Relaxed surfaces of HfNbTe4 (P2/m)

Miller indices refer to the conventional cell with roughly a = 6.6 Å, b = 3.8 Å, c = 6.8 Å, beta = 90.3°. A slab's termination, or an adsorbate's site, needn't be the most stable one. Unless it was free, the lattice is the bulk crystal's, which may come from another functional.

A (001) slab (2 Hf, 2 Nb and 8 Te atoms), relaxed in RPBE:
12
Lattice="3.8652 0 0 0 6.7252 0 0 0 25.6403" pbc="T T F"
Te 1.933 1.215 6.312
Te 0 4.511 6.338
Hf 0 0.059 8.135
Nb 1.933 3.422 8.135
Te 0 2.333 9.932
Te 1.933 5.629 9.958
Te 1.933 1.106 15.682
Te 0 4.402 15.709
Nb 1.933 3.313 17.506
Hf 0 6.675 17.505
Te 0 2.224 19.302
Te 1.933 5.52 19.329

A (001) slab with H added as an adsorbate (1 H, 4 Hf, 4 Nb and 16 Te atoms), relaxed in RPBE with the first 12 atoms held:
25
Lattice="-7.7304 0 0 -3.8652 -6.7252 0 0 0 25.6403" pbc="T T F"
Te -9.663 -5.511 5.062
Te -5.798 -5.511 5.062
Te -7.73 -2.215 5.088
Te -3.865 -2.215 5.088
Hf -7.73 -6.666 6.885
Hf -3.865 -6.666 6.885
Nb -5.798 -3.304 6.885
Nb -1.933 -3.304 6.885
Te -7.73 -4.392 8.682
Te -3.865 -4.392 8.682
Te -5.798 -1.096 8.708
Te -1.933 -1.096 8.708
Te -9.663 -5.587 14.266
Te -5.798 -5.556 14.287
Te -7.711 -2.312 14.316
Te -3.885 -2.312 14.316
Nb -9.663 -3.371 16.094
Hf -7.738 -0.027 16.066
Hf -3.857 -0.027 16.066
Nb -5.798 -3.373 16.227
Te -7.822 -4.542 17.909
Te -3.773 -4.542 17.909
Te -1.933 -1.171 17.906
Te -5.798 -1.039 17.949
H -5.798 -3.318 17.978

A (001) slab with H added as an adsorbate (1 H, 4 Hf, 4 Nb and 16 Te atoms), relaxed in RPBE with the first 12 atoms held:
25
Lattice="-7.7304 0 0 -3.8652 -6.7252 0 0 0 25.6403" pbc="T T F"
Te -9.663 -5.511 5.062
Te -5.798 -5.511 5.062
Te -7.73 -2.215 5.088
Te -3.865 -2.215 5.088
Hf -7.73 -6.666 6.885
Hf -3.865 -6.666 6.885
Nb -5.798 -3.304 6.885
Nb -1.933 -3.304 6.885
Te -7.73 -4.392 8.682
Te -3.865 -4.392 8.682
Te -5.798 -1.096 8.708
Te -1.933 -1.096 8.708
Te -7.282 -2.208 14.752
Te -5.381 -5.552 14.885
Te -9.191 -5.53 14.893
Te -3.435 -2.374 15.073
Hf -11.15 -6.719 16.655
Nb -8.877 -3.376 16.716
Nb -5.751 -3.406 16.729
Hf -3.439 -0.108 16.684
H -2.343 -3.161 18.232
Te -3.615 -4.528 18.475
Te -5.37 -1.2 18.512
Te -1.429 -1.067 18.548
Te -7.338 -4.556 18.679

A (001) slab with H added as an adsorbate (1 H, 4 Hf, 4 Nb and 16 Te atoms), relaxed in RPBE with the first 12 atoms held:
25
Lattice="-7.7304 0 0 -3.8652 -6.7252 0 0 0 25.6403" pbc="T T F"
Te -9.663 -5.511 5.062
Te -5.798 -5.511 5.062
Te -7.73 -2.215 5.088
Te -3.865 -2.215 5.088
Hf -7.73 -6.666 6.885
Hf -3.865 -6.666 6.885
Nb -5.798 -3.304 6.885
Nb -1.933 -3.304 6.885
Te -7.73 -4.392 8.682
Te -3.865 -4.392 8.682
Te -5.798 -1.096 8.708
Te -1.933 -1.096 8.708
Te -3.958 -2.206 14.327
Te -9.765 -5.589 14.48
Te -5.881 -5.589 14.48
Te -7.823 -2.392 14.616
Nb -5.51 -3.427 16.274
Nb -2.406 -3.427 16.274
Hf -0.093 -0.141 16.27
Hf -3.958 0 16.299
Te -7.823 -4.218 17.946
Te -5.876 -1.243 18.111
Te -2.04 -1.243 18.111
H -7.823 -6.03 18.24
Te -3.958 -4.6 18.242

A (001) slab with H added as an adsorbate (1 H, 4 Hf, 4 Nb and 16 Te atoms), relaxed in RPBE with the first 12 atoms held:
25
Lattice="-7.7304 0 0 -3.8652 -6.7252 0 0 0 25.6403" pbc="T T F"
Te -9.663 -5.511 5.062
Te -5.798 -5.511 5.062
Te -7.73 -2.215 5.088
Te -3.865 -2.215 5.088
Hf -7.73 -6.666 6.885
Hf -3.865 -6.666 6.885
Nb -5.798 -3.304 6.885
Nb -1.933 -3.304 6.885
Te -7.73 -4.392 8.682
Te -3.865 -4.392 8.682
Te -5.798 -1.096 8.708
Te -1.933 -1.096 8.708
Te -7.73 -2.296 14.108
Te -9.646 -5.6 14.373
Te -5.815 -5.6 14.373
Te -3.865 -2.427 14.522
Hf -7.73 -0.217 16.068
Hf -3.865 -0.142 16.136
Nb -9.245 -3.4 16.174
Nb -6.216 -3.4 16.174
Te -3.865 -4.42 17.539
Te -5.826 -1.212 17.977
Te -1.904 -1.212 17.977
Te -7.73 -4.61 18.139
H -3.865 -4.645 19.217

A (001) slab with H added as an adsorbate (1 H, 4 Hf, 4 Nb and 16 Te atoms), relaxed in RPBE with the first 12 atoms held:
25
Lattice="-7.7304 0 0 -3.8652 -6.7252 0 0 0 25.6403" pbc="T T F"
Te -9.663 -5.511 5.062
Te -5.798 -5.511 5.062
Te -7.73 -2.215 5.088
Te -3.865 -2.215 5.088
Hf -7.73 -6.666 6.885
Hf -3.865 -6.666 6.885
Nb -5.798 -3.304 6.885
Nb -1.933 -3.304 6.885
Te -7.73 -4.392 8.682
Te -3.865 -4.392 8.682
Te -5.798 -1.096 8.708
Te -1.933 -1.096 8.708
Te -7.708 -2.22 14.205
Te -9.62 -5.56 14.407
Te -5.798 -5.561 14.407
Te -3.844 -2.376 14.556
Hf -3.844 -6.68 16.214
Hf -3.843 -0.083 16.188
Nb -9.294 -3.355 16.251
Nb -6.123 -3.354 16.252
H -7.708 -2.563 16.804
Te -3.843 -4.408 17.881
Te -5.766 -1.191 18.052
Te -1.921 -1.191 18.052
Te -7.709 -4.654 18.207

A (001) slab with N added as an adsorbate (4 Hf, 1 N, 4 Nb and 16 Te atoms), relaxed in RPBE with the first 12 atoms held:
25
Lattice="-7.7304 0 0 -3.8652 -6.7252 0 0 0 25.6403" pbc="T T F"
Te -9.663 -5.511 5.062
Te -5.798 -5.511 5.062
Te -7.73 -2.215 5.088
Te -3.865 -2.215 5.088
Hf -7.73 -6.666 6.885
Hf -3.865 -6.666 6.885
Nb -5.798 -3.304 6.885
Nb -1.933 -3.304 6.885
Te -7.73 -4.392 8.682
Te -3.865 -4.392 8.682
Te -5.798 -1.096 8.708
Te -1.933 -1.096 8.708
Te -3.865 -2.895 14.31
Te -9.619 -5.887 14.999
Te -5.842 -5.887 14.999
Te -7.73 -2.521 15.057
N -3.865 -2.143 16.266
Nb -5.429 -3.517 16.619
Nb -2.301 -3.517 16.619
Hf -7.73 -0.25 16.807
Hf -3.865 -0.124 16.935
Te -7.73 -4.451 18.439
Te -3.865 -4.687 18.649
Te -5.842 -1.402 18.676
Te -1.889 -1.402 18.676

A (001) slab with N added as an adsorbate (4 Hf, 1 N, 4 Nb and 16 Te atoms), relaxed in RPBE with the first 12 atoms held:
25
Lattice="-7.7304 0 0 -3.8652 -6.7252 0 0 0 25.6403" pbc="T T F"
Te -9.663 -5.511 5.062
Te -5.798 -5.511 5.062
Te -7.73 -2.215 5.088
Te -3.865 -2.215 5.088
Hf -7.73 -6.666 6.885
Hf -3.865 -6.666 6.885
Nb -5.798 -3.304 6.885
Nb -1.933 -3.304 6.885
Te -7.73 -4.392 8.682
Te -3.865 -4.392 8.682
Te -5.798 -1.096 8.708
Te -1.933 -1.096 8.708
Te -9.444 -5.448 14.182
Te -5.715 -5.634 14.945
Te -3.842 -2.319 14.941
Te -7.68 -2.258 14.974
N -9.759 -5.689 16.291
Hf -7.889 -6.67 16.627
Nb -9.633 -3.657 16.588
Nb -5.766 -3.407 16.728
Hf -7.667 -0.014 16.809
Te -1.994 -1.283 18.429
Te -7.683 -4.492 18.554
Te -3.861 -4.45 18.606
Te -5.748 -1.279 18.632

A (001) slab (4 Hf, 4 Nb and 16 Te atoms), relaxed in RPBE with the first 12 atoms held:
24
Lattice="-7.7304 0 0 -3.8652 -6.7252 0 0 0 25.6403" pbc="T T F"
Te -9.663 -5.511 5.062
Te -5.798 -5.511 5.062
Te -7.73 -2.215 5.088
Te -3.865 -2.215 5.088
Hf -7.73 -6.666 6.885
Hf -3.865 -6.666 6.885
Nb -5.798 -3.304 6.885
Nb -1.933 -3.304 6.885
Te -7.73 -4.392 8.682
Te -3.865 -4.392 8.682
Te -5.798 -1.096 8.708
Te -1.933 -1.096 8.708
Te -9.837 -6.234 14.476
Te -5.971 -6.234 14.477
Te -7.904 -2.939 14.506
Te -4.039 -2.937 14.506
Nb -9.837 -4.023 16.305
Nb -5.97 -4.026 16.304
Hf -7.904 -0.664 16.301
Hf -4.039 -0.663 16.301
Te -7.904 -5.116 18.099
Te -4.039 -5.118 18.1
Te -5.971 -1.82 18.126
Te -2.106 -1.82 18.127
